Relaxed crystal structures

CsThSe2 (P63/mmc), relaxed in r2SCAN+rVV10:
{"group": "P6_3/mmc", "cell": {"a": 4.248, "c": 16.973}, "sites": [["Cs", "2c", "1/3", "2/3", 0.25], ["Th", "2a", 0, 0, 0], ["Se", "4f", "1/3", "2/3", 0.5995]]}

SrGeSe2 (Pmc21), relaxed in r2SCAN+rVV10:
{"group": "Pmc2_1", "cell": {"a": 4.208, "b": 4.287, "c": 11.466}, "sites": [["Sr", "2a", 0, 0.216, 0], ["Ge", "2b", 0.5, 0.3678, 0.2294], ["Se", "2a", 0, 0.2639, 0.7185], ["Se", "2b", 0.5, 0.2856, 0.4381]]}

SrGeSe2 (Pmc21), relaxed in r2SCANh:
{"group": "Pmc2_1", "cell": {"a": 4.214, "b": 4.322, "c": 11.533}, "sites": [["Sr", "2a", 0, 0.2125, 0], ["Ge", "2b", 0.5, 0.3689, 0.2301], ["Se", "2a", 0, 0.2678, 0.7185], ["Se", "2b", 0.5, 0.2898, 0.4373]]}

AgAlSe2 (I-42d), relaxed in r2SCAN+rVV10:
{"group": "I-42d", "cell": {"a": 5.984, "c": 10.847}, "sites": [["Ag", "4a", 0, 0, 0], ["Al", "4b", 0, 0, 0.5], ["Se", "8d", 0.2868, 0.25, 0.125]]}

ScInSe2 (R-3m), relaxed in r2SCAN+rVV10:
{"group": "R-3m", "cell": {"a": 3.9, "c": 22.839}, "sites": [["Sc", "3a", 0, 0, 0], ["In", "3b", 0, 0, 0.5], ["Se", "6c", 0, 0, 0.2665]]}

NaInSe2 (R-3m), relaxed in r2SCAN+rVV10:
{"group": "R-3m", "cell": {"a": 3.975, "c": 20.706}, "sites": [["Na", "3a", 0, 0, 0], ["In", "3b", 0, 0, 0.5], ["Se", "6c", 0, 0, 0.2414]]}

NaScSe2 (R-3m), relaxed in r2SCAN+rVV10:
{"group": "R-3m", "cell": {"a": 3.909, "c": 20.455}, "sites": [["Sc", "3a", 0, 0, 0], ["Na", "3b", 0, 0, 0.5], ["Se", "6c", 0, 0, 0.2594]]}
